Relaxed structures: P3121 IrGe4(10-11) on P-4m2 AlInAs2(100) [zincblende (110)]

2 cells of IrGe4(10-11) on 5 of AlInAs2(100), with [11-2-3] along [02-1]; the film is strained by +4.1% and +0.0% in the plane and −1.1% along its normal. The learned potential PET-MAD placed the film on the substrate, for up to three pairs of terminations. DFT then relaxed up to 6 Å on each side of the interface, with the rest of the substrate held and the rest of the film rigid, and the same atoms of each slab alone.

The interface (30 Al, 60 As, 72 Ge, 30 In and 18 Ir atoms), relaxed in r2SCAN+rVV10:
210
Lattice="-8.2796 5.8982 0 -4.1398 -11.7964 0 0 0 50.4" pbc="T T F"
As -6.212 -7.72 6.898
As -10.351 -1.822 6.898
As -6.212 -1.822 6.898
As -2.072 -1.822 6.898
As -6.212 4.077 6.898
In -8.281 -6.338 7.552
In -4.142 -6.338 7.552
In -8.281 -0.44 7.552
In -4.142 -0.44 7.552
In -8.281 5.458 7.552
As -4.139 -10.197 9.143
Al -6.208 -8.849 9.079
As -8.278 -4.299 9.143
As -4.139 -4.299 9.143
Al -10.348 -2.951 9.079
Al -6.208 -2.951 9.079
Al -2.068 -2.951 9.079
As -8.278 1.599 9.143
As -4.139 1.6 9.143
Al -6.208 2.947 9.079
As -6.206 -7.53 11.201
In -8.275 -5.912 11.239
In -4.136 -5.912 11.239
As -10.346 -1.632 11.201
As -6.206 -1.632 11.201
As -2.066 -1.631 11.201
In -8.275 -0.014 11.239
In -4.136 -0.014 11.239
As -6.206 4.267 11.201
In -8.275 5.884 11.239
As -4.14 -10.195 13.285
Al -6.21 -8.847 13.285
As -8.28 -4.297 13.285
As -4.14 -4.297 13.285
Al -10.35 -2.949 13.285
Al -6.21 -2.949 13.285
Al -2.07 -2.949 13.285
As -8.28 1.601 13.285
As -4.14 1.601 13.285
Al -6.21 2.949 13.285
As -6.21 -7.499 15.355
In -8.28 -5.898 15.355
In -4.14 -5.898 15.355
As -10.35 -1.601 15.355
As -6.21 -1.601 15.355
As -2.07 -1.601 15.355
In -8.28 0 15.355
In -4.14 0 15.355
In 0 0 15.355
As -6.21 4.297 15.355
As -4.14 -10.195 17.424
Al -6.21 -8.847 17.424
As -8.28 -4.297 17.424
As -4.14 -4.297 17.424
Al -10.35 -2.949 17.424
Al -6.21 -2.949 17.424
Al -2.07 -2.949 17.424
As -8.28 1.601 17.424
As -4.14 1.601 17.424
Al -6.21 2.949 17.424
As -6.21 -7.499 19.494
In -8.28 -5.898 19.494
In -4.14 -5.898 19.494
As -10.35 -1.601 19.494
As -6.21 -1.601 19.494
As -2.07 -1.601 19.494
In -8.28 0 19.494
In -4.14 0 19.494
In 0 0 19.494
As -6.21 4.297 19.494
As -4.14 -10.195 21.564
Al -6.21 -8.847 21.564
As -8.28 -4.297 21.564
As -4.14 -4.297 21.564
Al -10.35 -2.949 21.564
Al -6.21 -2.949 21.564
Al -2.07 -2.949 21.564
As -8.28 1.601 21.564
As -4.14 1.601 21.564
Al -6.21 2.949 21.564
As -6.21 -7.499 23.634
In -8.28 -5.898 23.634
In -4.14 -5.898 23.634
As -10.35 -1.601 23.634
As -6.21 -1.601 23.634
As -2.07 -1.601 23.634
In -8.28 0 23.634
In -4.14 0 23.634
In 0 0 23.634
As -6.21 4.297 23.634
Al -6.238 2.9 25.639
As -4.137 -10.21 25.721
Al -6.207 -8.86 25.727
As -8.267 -4.311 25.744
As -4.165 -4.311 25.709
Al -10.348 -2.962 25.686
Al -2.107 -2.973 25.656
Al -6.208 -2.928 25.715
As -8.312 1.576 25.71
As -4.158 1.593 25.75
As -2.181 -1.508 27.611
As -6.235 4.263 27.648
In -8.255 -6.036 27.74
As -10.392 -1.572 27.714
As -6.154 -7.572 27.848
In -4.196 -5.851 27.827
As -6.199 -1.608 27.82
In -0.034 -0.062 27.767
In -8.296 -0.035 27.79
In -4.186 0.12 27.948
Al -10.329 -3.156 29.565
As -8.436 1.855 29.645
Al -2.281 -2.729 29.694
Al -6.165 2.969 29.705
As -4.198 -10.234 29.839
As -8.377 -4.631 29.92
As -4.237 -4.261 29.927
Al -6.509 -2.987 29.869
Al -6.172 -8.648 30.121
As -4.071 1.7 30.126
Ge -2.368 -0.822 31.414
Ge -7.644 -1.564 31.65
Ge -3.303 -5.898 31.677
Ge -9.041 0.67 31.709
Ge -11.423 -5.287 31.846
Ge -10.092 -2.243 31.842
Ge -6.132 4.334 31.759
Ge -8.556 3.66 32.109
Ge -8.515 -5.24 32.52
Ge -6.013 -7.735 32.636
Ge -6.528 0.582 32.773
Ge -4.071 1.752 32.794
Ge -3.996 -1.939 32.983
Ge -6.228 -4.175 33.072
Ge -4.974 -9.94 33.45
Ir -8.583 -7.656 33.646
Ge -2.816 -4.057 33.564
Ir -10.527 -3.929 33.688
Ir -4.543 -5.909 33.882
Ir -6.428 -1.785 33.87
Ir -2.49 -0.013 33.875
Ir -8.552 1.921 33.875
Ge -10.746 -1.442 34.368
Ge -8.66 4.497 34.575
Ge -10.393 -6.241 34.763
Ge -8.261 -3.393 34.754
Ge -8.395 -0.426 34.802
Ge -6.201 2.508 34.756
Ge -6.977 -5.979 34.878
Ge -4.9 0.037 34.905
Ge -3.485 -9.583 35.937
Ge -7.599 -8.383 35.969
Ge -4.875 -7.319 36.007
Ge -3.969 -4.562 36.02
Ge -2.852 -1.429 36.017
Ge -1.921 1.342 35.965
Ge -1.463 -3.721 36.065
Ge -5.458 -2.491 36.063
Ge -10.6 -1.383 37.154
Ge -8.53 4.515 37.154
Ge -10.097 -6.091 37.289
Ge -8.069 -3.75 37.252
Ge -8.027 -0.193 37.289
Ge -5.999 2.148 37.252
Ge -6.859 -6.021 37.631
Ge -4.789 -0.123 37.631
Ir -4.323 -5.913 38.128
Ir -2.253 -0.015 38.128
Ir -10.506 -3.765 38.191
Ir -8.437 2.134 38.191
Ir -8.558 -7.861 38.275
Ir -6.488 -1.963 38.275
Ge -6.536 -9.361 38.846
Ge -4.466 -3.463 38.846
Ge -4.052 -11.26 39.135
Ge -1.983 -5.362 39.135
Ge -4.163 -8.257 39.158
Ge -2.094 -2.359 39.158
Ge -8.951 -1.932 39.32
Ge -6.881 3.966 39.32
Ge -7.984 -6.516 40.343
Ge -5.533 -5.747 40.336
Ge -6.931 -3.411 40.345
Ge -5.914 -0.618 40.343
Ge -3.463 0.151 40.336
Ge -4.861 2.488 40.345
Ge -9.443 -4.405 40.358
Ge -7.373 1.493 40.358
Ge -6.304 -9.305 41.442
Ge -4.234 -3.407 41.442
Ge -3.72 -8.049 41.673
Ge -12.101 -5.85 41.709
Ge -1.65 -2.151 41.673
Ge -10.031 0.048 41.709
Ge -8.799 -2.198 42.294
Ge -6.729 3.7 42.294
Ir -8.316 -7.956 42.355
Ir -6.246 -2.058 42.355
Ir -4.298 -5.703 42.454
Ir -10.555 -3.996 42.475
Ir -2.228 0.195 42.454
Ir -8.485 1.902 42.475
Ge -8.733 -5.577 42.998
Ge -6.664 0.321 42.998
Ge -6.362 -4.408 43.128
Ge -4.292 1.49 43.128
Ge -5.921 -7.478 43.279
Ge -3.851 -1.58 43.279
Ge -4.641 -9.964 43.516
Ge -2.571 -4.066 43.516

The strained slab of P3121 IrGe4(10-11) alone (72 Ge and 18 Ir atoms), relaxed in r2SCAN+rVV10:
90
Lattice="-8.2796 5.8982 0 -4.1398 -11.7964 0 0 0 25.6" pbc="T T F"
Ge -9.465 -7.801 6.704
Ge -11.108 -4.634 6.713
Ge -7.396 -1.901 6.704
Ge -9.039 1.264 6.714
Ge -3.278 -6.246 7.059
Ge -1.208 -0.348 7.058
Ge -9.93 -2.326 7.217
Ge -7.86 3.572 7.217
Ge -8.83 -5.446 7.948
Ge -6.76 0.453 7.948
Ge -6.38 -4.224 8.314
Ge -4.31 1.675 8.313
Ge -6.035 -7.808 8.494
Ge -3.965 -1.91 8.494
Ge -4.822 -10.023 8.618
Ge -2.752 -4.125 8.618
Ir -8.504 -7.718 9.173
Ir -4.581 -5.894 9.232
Ir -10.598 -3.929 9.178
Ir -6.434 -1.82 9.173
Ir -2.511 0.004 9.231
Ir -8.528 1.969 9.178
Ge -10.758 -1.43 9.576
Ge -8.688 4.469 9.576
Ge -10.479 -6.289 10.093
Ge -8.301 -3.397 10.09
Ge -8.409 -0.391 10.093
Ge -6.231 2.501 10.09
Ge -7.054 -5.879 10.274
Ge -4.984 0.019 10.273
Ge -3.935 -4.608 11.348
Ge -1.865 1.29 11.348
Ge -3.526 -9.635 11.356
Ge -7.539 -8.45 11.393
Ge -4.896 -7.35 11.355
Ge -1.456 -3.737 11.356
Ge -5.469 -2.552 11.392
Ge -2.825 -1.452 11.355
Ge -10.636 -1.419 12.505
Ge -8.566 4.479 12.505
Ge -10.133 -6.127 12.64
Ge -8.105 -3.786 12.603
Ge -8.063 -0.229 12.64
Ge -6.035 2.112 12.603
Ge -6.895 -6.057 12.982
Ge -4.825 -0.158 12.982
Ir -4.359 -5.949 13.479
Ir -10.542 -3.8 13.542
Ir -2.289 -0.051 13.479
Ir -8.472 2.098 13.542
Ir -8.594 -7.897 13.626
Ir -6.524 -1.999 13.626
Ge -6.571 -9.397 14.197
Ge -4.501 -3.499 14.197
Ge -4.088 -11.296 14.487
Ge -4.199 -8.293 14.509
Ge -2.018 -5.397 14.487
Ge -2.129 -2.395 14.509
Ge -8.987 -1.968 14.671
Ge -6.917 3.93 14.671
Ge -8.019 -6.552 15.694
Ge -5.569 -5.783 15.687
Ge -9.479 -4.441 15.709
Ge -6.967 -3.447 15.696
Ge -5.949 -0.654 15.694
Ge -3.499 0.115 15.687
Ge -7.409 1.458 15.709
Ge -4.897 2.452 15.696
Ge -6.34 -9.341 16.794
Ge -4.27 -3.443 16.794
Ge -3.756 -8.085 17.024
Ge -1.686 -2.187 17.024
Ge -12.137 -5.886 17.06
Ge -10.067 0.012 17.06
Ge -8.835 -2.234 17.645
Ge -6.765 3.665 17.645
Ir -8.352 -7.992 17.706
Ir -6.282 -2.094 17.706
Ir -4.333 -5.739 17.805
Ir -10.591 -4.032 17.826
Ir -2.264 0.159 17.805
Ir -8.521 1.866 17.826
Ge -8.769 -5.613 18.349
Ge -6.699 0.285 18.349
Ge -6.397 -4.444 18.479
Ge -4.327 1.454 18.479
Ge -5.957 -7.514 18.63
Ge -3.887 -1.616 18.63
Ge -4.677 -10 18.868
Ge -2.607 -4.102 18.868

The interface (30 Al, 60 As, 72 Ge, 30 In and 18 Ir atoms), relaxed in r2SCAN+rVV10:
210
Lattice="-8.2796 5.8982 0 -4.1398 -11.7964 0 0 0 50.4" pbc="T T F"
As -6.212 -7.72 6.86
As -10.351 -1.822 6.86
As -6.212 -1.822 6.86
As -2.072 -1.822 6.86
As -6.212 4.077 6.86
In -8.281 -6.338 7.515
In -4.142 -6.338 7.515
In -8.281 -0.44 7.515
In -4.142 -0.44 7.515
In -8.281 5.458 7.515
Al -6.208 -8.849 9.042
Al -10.348 -2.951 9.042
Al -6.208 -2.951 9.042
Al -2.068 -2.951 9.042
Al -6.208 2.947 9.042
As -4.139 -10.197 9.106
As -8.278 -4.299 9.106
As -4.139 -4.299 9.106
As -8.278 1.599 9.106
As -4.139 1.6 9.106
As -6.206 -7.53 11.164
In -8.275 -5.912 11.202
In -4.136 -5.912 11.202
As -10.346 -1.632 11.164
As -6.206 -1.632 11.164
As -2.066 -1.631 11.164
In -8.275 -0.014 11.202
In -4.136 -0.014 11.202
As -6.206 4.267 11.164
In -8.275 5.884 11.202
As -4.14 -10.195 13.247
Al -6.21 -8.847 13.247
As -8.28 -4.297 13.247
As -4.14 -4.297 13.247
Al -10.35 -2.949 13.247
Al -6.21 -2.949 13.247
Al -2.07 -2.949 13.247
As -8.28 1.601 13.247
As -4.14 1.601 13.247
Al -6.21 2.949 13.247
As -6.21 -7.499 15.317
In -8.28 -5.898 15.317
In -4.14 -5.898 15.317
As -10.35 -1.601 15.317
As -6.21 -1.601 15.317
As -2.07 -1.601 15.317
In -8.28 0 15.317
In -4.14 0 15.317
In 0 0 15.317
As -6.21 4.297 15.317
As -4.14 -10.195 17.387
Al -6.21 -8.847 17.387
As -8.28 -4.297 17.387
As -4.14 -4.297 17.387
Al -10.35 -2.949 17.387
Al -6.21 -2.949 17.387
Al -2.07 -2.949 17.387
As -8.28 1.601 17.387
As -4.14 1.601 17.387
Al -6.21 2.949 17.387
As -6.21 -7.499 19.457
In -8.28 -5.898 19.457
In -4.14 -5.898 19.457
As -10.35 -1.601 19.457
As -6.21 -1.601 19.457
As -2.07 -1.601 19.457
In -8.28 0 19.457
In -4.14 0 19.457
In 0 0 19.457
As -6.21 4.297 19.457
As -4.14 -10.195 21.527
Al -6.21 -8.847 21.527
As -8.28 -4.297 21.527
As -4.14 -4.297 21.527
Al -10.35 -2.949 21.527
Al -6.21 -2.949 21.527
Al -2.07 -2.949 21.527
As -8.28 1.601 21.527
As -4.14 1.601 21.527
Al -6.21 2.949 21.527
As -6.21 -7.499 23.597
In -8.28 -5.898 23.597
In -4.14 -5.898 23.597
As -10.35 -1.601 23.597
As -6.21 -1.601 23.597
As -2.07 -1.601 23.597
In -8.28 0 23.597
In -4.14 0 23.597
In 0 0 23.597
As -6.21 4.297 23.597
As -8.277 -4.241 25.628
Al -10.371 -2.957 25.642
Al -2.048 -3.023 25.593
As -4.177 -10.167 25.675
Al -6.267 -8.829 25.679
As -4.13 -4.332 25.69
Al -6.175 -2.949 25.677
As -4.182 1.604 25.674
Al -6.242 2.949 25.664
As -8.268 1.507 25.764
As -2.115 -1.514 27.489
As -6.262 -7.416 27.701
In -8.296 -5.8 27.704
As -10.384 -1.692 27.75
In -0.017 0.006 27.73
As -6.196 4.376 27.69
In -4.122 -5.953 27.759
As -6.135 -1.773 27.847
In -4.22 0.011 27.763
In -8.223 -0.185 27.866
Al -2.251 -2.854 29.472
Al -10.448 -3.144 29.75
As -8.294 1.826 29.658
As -4.634 -10.193 29.835
As -4.228 1.616 29.82
Al -6.202 3.049 29.78
Al -6.605 -8.512 29.871
As -3.946 -4.563 29.934
As -8.195 -4.132 29.852
Al -5.833 -2.924 30.11
Ge -9.035 -6.173 31.14
Ge -7.219 -0.265 31.239
Ge -2.879 -1.287 31.43
Ge -9.643 -1.219 31.399
Ge -7.507 4.601 31.464
Ge -3.683 -9.373 31.985
Ge -4.894 -7.152 31.958
Ge -1.665 -3.401 32.073
Ir -7.298 -7.573 32.167
Ir -5.386 -1.648 32.202
Ir -1.006 0.372 32.224
Ge -3.176 1.705 32.219
Ir -7.444 2.167 32.218
Ir -3.124 -5.458 32.281
Ir -9.464 -3.726 32.25
Ge -5.152 -4.031 32.853
Ge -5.384 0.736 33.124
Ge -5.431 3.548 33.149
Ge -7.457 -5.183 33.177
Ge -7.619 -2.266 33.183
Ge -10.871 -5.632 33.295
Ge -8.937 0.324 33.358
Ge -1.631 -0.895 34.33
Ge -4.851 -10.053 34.43
Ge -6.165 -7.851 34.402
Ge -3.652 -6.844 34.418
Ge -4.085 -1.76 34.384
Ge -2.757 -4.058 34.493
Ge -10.418 -3.007 34.476
Ge -8.293 2.992 34.456
Ge -5.29 -4.113 35.545
Ge -9.841 -7.714 35.64
Ge -5.796 0.547 35.643
Ge -3.222 1.729 35.559
Ge -7.857 -5.359 35.682
Ge -7.795 -1.809 35.667
Ge -11.076 -5.446 35.968
Ge -8.997 0.471 35.987
Ir -3.264 -5.525 36.531
Ir -1.195 0.373 36.531
Ir -7.431 -7.674 36.595
Ir -5.361 -1.775 36.595
Ir -9.379 -3.577 36.678
Ir -7.309 2.321 36.678
Ge -3.105 -7.982 37.229
Ge -1.035 -2.083 37.229
Ge -5.472 -9.08 37.541
Ge -5.602 -6.096 37.497
Ge -3.402 -3.182 37.541
Ge -3.532 -0.198 37.497
Ge -6.933 -3.576 37.645
Ge -4.863 2.322 37.645
Ge -4.143 -11.589 38.777
Ge -8.484 -7.009 38.79
Ge -2.073 -5.69 38.777
Ge -9.958 -4.88 38.806
Ge -8.975 -2.138 38.796
Ge -6.414 -1.111 38.79
Ge -7.888 1.018 38.806
Ge -6.905 3.76 38.796
Ge -3.354 -7.996 39.89
Ge -1.284 -2.098 39.89
Ge -5.861 -9.245 40.05
Ge -5.808 -5.726 40.085
Ge -3.791 -3.347 40.05
Ge -3.738 0.172 40.085
Ge -7.057 -3.511 40.612
Ge -4.987 2.387 40.612
Ir -9.597 -3.468 40.886
Ir -7.527 2.431 40.886
Ir -7.4 -7.523 40.952
Ir -3.335 -5.683 40.965
Ir -5.33 -1.624 40.952
Ir -1.265 0.216 40.965
Ge -9.296 -5.922 41.533
Ge -7.226 -0.024 41.533
Ge -9.572 -1.106 41.658
Ge -7.502 4.793 41.658
Ge -3.805 -9.715 41.859
Ge -1.735 -3.817 41.859
Ge -5.057 -7.314 42.233
Ge -2.987 -1.416 42.233
Ge -5.897 -3.202 42.95
Ge -3.827 2.696 42.95
Ge -8.447 -3.899 43.27
Ge -6.378 1.999 43.27
Ge -7.391 -6.582 43.421
Ge -4.133 -5.083 43.375
Ge -5.321 -0.684 43.421
Ge -2.063 0.815 43.375

The strained slab of P3121 IrGe4(10-11) alone (72 Ge and 18 Ir atoms), relaxed in r2SCAN+rVV10:
90
Lattice="-8.2796 5.8982 0 -4.1398 -11.7964 0 0 0 25.6" pbc="T T F"
Ge -9.27 -6.451 6.692
Ge -7.199 -0.554 6.692
Ge -9.838 -1.829 6.918
Ge -7.769 4.069 6.918
Ge -3.836 -9.929 7.126
Ge -1.766 -4.032 7.126
Ge -5.027 -7.585 7.281
Ge -2.956 -1.686 7.28
Ir -7.443 -7.866 7.733
Ir -5.373 -1.968 7.733
Ir -3.173 -5.973 7.827
Ir -9.661 -4.147 7.758
Ir -1.103 -0.074 7.827
Ir -7.592 1.751 7.758
Ge -5.177 -4.431 7.945
Ge -3.107 1.467 7.945
Ge -7.54 -5.476 8.531
Ge -7.703 -2.611 8.525
Ge -5.47 0.422 8.531
Ge -5.634 3.288 8.525
Ge -11.079 -6.034 8.754
Ge -9.01 -0.137 8.754
Ge -4.981 -10.415 9.887
Ge -6.31 -8.157 9.88
Ge -3.805 -7.291 9.888
Ge -2.911 -4.517 9.886
Ge -10.55 -3.417 9.921
Ge -4.239 -2.259 9.88
Ge -1.735 -1.393 9.888
Ge -8.48 2.48 9.921
Ge -5.424 -4.527 10.943
Ge -3.354 1.371 10.943
Ge -7.976 -5.716 11.075
Ge -7.924 -2.188 11.061
Ge -5.906 0.183 11.075
Ge -5.854 3.71 11.061
Ge -11.206 -5.827 11.402
Ge -9.136 0.071 11.402
Ir -7.572 -8.052 12.04
Ir -3.406 -5.904 11.977
Ir -5.502 -2.154 12.04
Ir -1.336 -0.005 11.977
Ir -9.52 -3.955 12.123
Ir -7.45 1.943 12.123
Ge -3.246 -8.36 12.674
Ge -1.176 -2.462 12.674
Ge -5.743 -6.475 12.942
Ge -3.673 -0.577 12.942
Ge -5.613 -9.459 12.986
Ge -3.543 -3.56 12.986
Ge -7.074 -3.954 13.09
Ge -5.004 1.944 13.09
Ge -8.625 -7.387 14.235
Ge -2.214 -6.069 14.222
Ge -9.116 -2.516 14.241
Ge -6.555 -1.489 14.235
Ge -0.144 -0.171 14.222
Ge -7.046 3.382 14.241
Ge -10.099 -5.258 14.252
Ge -8.029 0.64 14.252
Ge -3.495 -8.374 15.335
Ge -1.425 -2.476 15.335
Ge -6.002 -9.623 15.495
Ge -5.949 -6.104 15.53
Ge -3.933 -3.725 15.495
Ge -3.879 -0.206 15.53
Ge -7.198 -3.89 16.058
Ge -5.128 2.009 16.058
Ir -9.738 -3.846 16.331
Ir -7.668 2.052 16.331
Ir -7.541 -7.901 16.397
Ir -3.476 -6.061 16.41
Ir -5.471 -2.003 16.397
Ir -1.406 -0.163 16.41
Ge -9.437 -6.3 16.979
Ge -7.367 -0.402 16.979
Ge -9.713 -1.484 17.103
Ge -7.643 4.414 17.103
Ge -3.946 -10.094 17.305
Ge -1.876 -4.196 17.305
Ge -5.198 -7.692 17.678
Ge -3.128 -1.794 17.678
Ge -6.038 -3.58 18.396
Ge -3.968 2.318 18.396
Ge -8.588 -4.277 18.715
Ge -6.519 1.621 18.715
Ge -4.274 -5.462 18.82
Ge -2.204 0.436 18.82
Ge -7.532 -6.96 18.866
Ge -5.462 -1.062 18.866

The interface (30 Al, 60 As, 72 Ge, 30 In and 18 Ir atoms), relaxed in r2SCAN+rVV10:
210
Lattice="-8.2796 5.8982 0 -4.1398 -11.7964 0 0 0 50.4" pbc="T T F"
As -4.144 -10.325 6.772
As -8.284 -4.427 6.772
As -4.144 -4.427 6.772
As -8.284 1.471 6.772
As -4.144 1.471 6.772
Al -6.213 -9.241 7.515
Al -10.353 -3.343 7.515
Al -6.213 -3.343 7.515
Al -2.074 -3.343 7.515
Al -6.213 2.555 7.515
In -4.138 -11.762 9.003
In -8.278 -5.864 9.003
In -4.138 -5.864 9.003
In -8.278 0.035 9.003
In -4.138 0.035 9.003
As -6.209 -7.475 9.182
As -10.349 -1.577 9.182
As -6.209 -1.577 9.182
As -2.07 -1.577 9.182
As -6.209 4.321 9.182
As -4.14 -10.22 11.169
Al -6.21 -8.864 11.224
As -8.28 -4.322 11.169
As -4.14 -4.322 11.169
Al -10.35 -2.966 11.224
Al -6.21 -2.966 11.224
Al -2.07 -2.966 11.224
As -8.28 1.577 11.169
As -4.14 1.577 11.169
Al -6.21 2.933 11.224
As -6.21 -7.499 13.267
In -8.28 -5.898 13.267
In -4.14 -5.898 13.267
As -10.35 -1.601 13.267
As -6.21 -1.601 13.267
As -2.07 -1.601 13.267
In -8.28 0 13.267
In -4.14 0 13.267
In 0 0 13.267
As -6.21 4.297 13.267
As -4.14 -10.195 15.337
Al -6.21 -8.847 15.337
As -8.28 -4.297 15.337
As -4.14 -4.297 15.337
Al -10.35 -2.949 15.337
Al -6.21 -2.949 15.337
Al -2.07 -2.949 15.337
As -8.28 1.601 15.337
As -4.14 1.601 15.337
Al -6.21 2.949 15.337
As -6.21 -7.499 17.407
In -8.28 -5.898 17.407
In -4.14 -5.898 17.407
As -10.35 -1.601 17.407
As -6.21 -1.601 17.407
As -2.07 -1.601 17.407
In -8.28 0 17.407
In -4.14 0 17.407
In 0 0 17.407
As -6.21 4.297 17.407
As -4.14 -10.195 19.477
Al -6.21 -8.847 19.477
As -8.28 -4.297 19.477
As -4.14 -4.297 19.477
Al -10.35 -2.949 19.477
Al -6.21 -2.949 19.477
Al -2.07 -2.949 19.477
As -8.28 1.601 19.477
As -4.14 1.601 19.477
Al -6.21 2.949 19.477
As -6.21 -7.499 21.547
In -8.28 -5.898 21.547
In -4.14 -5.898 21.547
As -10.35 -1.601 21.547
As -6.21 -1.601 21.547
As -2.07 -1.601 21.547
In -8.28 0 21.547
In -4.14 0 21.547
In 0 0 21.547
As -6.21 4.297 21.547
As -4.14 -10.195 23.617
Al -6.21 -8.847 23.617
As -8.28 -4.297 23.617
As -4.14 -4.297 23.617
Al -10.35 -2.949 23.617
Al -6.21 -2.949 23.617
Al -2.07 -2.949 23.617
As -8.28 1.601 23.617
As -4.14 1.601 23.617
Al -6.21 2.949 23.617
As -6.179 4.343 25.598
As -6.21 -7.53 25.712
In -12.413 -5.889 25.679
In -8.239 -5.884 25.692
In -4.153 -5.912 25.705
As -10.348 -1.601 25.682
As -6.217 -1.57 25.706
As -2.043 -1.6 25.666
In -8.29 0.02 25.705
In -4.115 -0.008 25.719
Al -6.079 2.889 27.546
As -4.188 -4.187 27.689
Al -10.338 -2.99 27.729
Al -2.08 -2.945 27.727
As -4.13 -10.214 27.777
Al -6.194 -8.855 27.807
As -8.243 -4.305 27.772
Al -6.259 -2.866 27.822
As -8.223 1.663 27.759
As -4.084 1.5 27.873
As -10.116 -7.525 29.49
As -10.377 -1.294 29.52
In -8.227 5.609 29.599
As -2.304 -1.469 29.687
As -6.039 -7.429 29.849
In -8.095 0.008 29.785
In -4.132 -5.556 29.88
In -8.206 -5.8 29.956
As -6.283 -1.842 30.114
In -4.476 0.149 30.19
Ge -6.063 2.544 31.357
Ge -4.866 -8.505 31.819
Ge -11.718 -4.988 31.845
Ge -9.205 -4.128 31.812
Ge -2.244 -2.605 31.889
Ge -10.676 -1.986 31.861
Ge -9.444 1.022 31.868
Ge -8.11 3.942 32.198
Ge -4.013 -4.842 32.563
Ge -1.865 1.097 32.781
Ge -6.539 -2.361 32.89
Ge -4.457 -0.082 32.935
Ge -8.609 -8.213 33.072
Ge -6.359 -5.918 33.169
Ge -7.634 -0.092 33.403
Ge -9.756 -6.024 33.617
Ir -4 -2.46 33.761
Ir -10.305 -0.308 33.783
Ir -6.153 -8.31 33.951
Ir -8.018 -4.179 34.044
Ir -8.154 5.64 34.026
Ir -5.973 1.661 34.087
Ge -10.081 -2.747 34.595
Ge -8.054 3.078 34.664
Ge -4.308 -6.705 34.832
Ge -2.162 -3.892 34.849
Ge -2.245 -0.79 34.841
Ge -4.196 -9.699 34.89
Ge -3.532 1.641 34.929
Ge -5.561 -4.18 34.998
Ge -8.604 -5.54 36.146
Ge -7.669 -2.773 36.146
Ge -4.971 -1.735 36.088
Ge -9.085 -0.498 36.07
Ge -6.559 0.33 36.125
Ge -5.563 3.104 36.147
Ge -7.124 -7.634 36.162
Ge -11.085 -6.39 36.192
Ge -10.251 -2.814 37.269
Ge -8.181 3.084 37.269
Ge -4.544 -9.902 37.403
Ge -4.503 -6.345 37.366
Ge -2.474 -4.004 37.403
Ge -2.433 -0.446 37.366
Ge -5.712 -4.074 37.746
Ge -3.642 1.824 37.746
Ir -8.248 -4.182 38.243
Ir -6.178 1.716 38.243
Ir -10.345 -0.432 38.306
Ir -8.275 5.466 38.306
Ir -6.083 -8.132 38.389
Ir -4.013 -2.234 38.389
Ge -8.106 -6.632 38.961
Ge -6.036 -0.734 38.961
Ge -10.589 -4.734 39.25
Ge -8.519 1.165 39.25
Ge -8.408 -1.838 39.273
Ge -6.338 4.06 39.273
Ge -3.62 -8.163 39.434
Ge -1.55 -2.265 39.434
Ge -6.658 -9.477 40.458
Ge -5.64 -6.684 40.46
Ge -3.128 -5.69 40.473
Ge -7.038 -4.348 40.45
Ge -4.588 -3.579 40.458
Ge -3.571 -0.786 40.46
Ge -1.058 0.208 40.473
Ge -4.968 1.55 40.45
Ge -8.337 -6.689 41.557
Ge -6.268 -0.79 41.557
Ge -10.82 -4.245 41.824
Ge -8.851 -2.046 41.788
Ge -8.75 1.653 41.824
Ge -6.781 3.852 41.788
Ge -3.772 -7.897 42.408
Ge -1.702 -1.999 42.408
Ir -6.325 -8.037 42.469
Ir -4.255 -2.139 42.469
Ir -8.274 -4.392 42.568
Ir -10.296 -0.201 42.589
Ir -6.204 1.506 42.568
Ir -8.226 5.697 42.589
Ge -5.908 -10.416 43.112
Ge -3.838 -4.518 43.112
Ge -6.21 -5.687 43.242
Ge -4.14 0.211 43.242
Ge -8.72 -8.515 43.393
Ge -6.65 -2.617 43.393
Ge -10 -6.029 43.631
Ge -7.93 -0.131 43.631
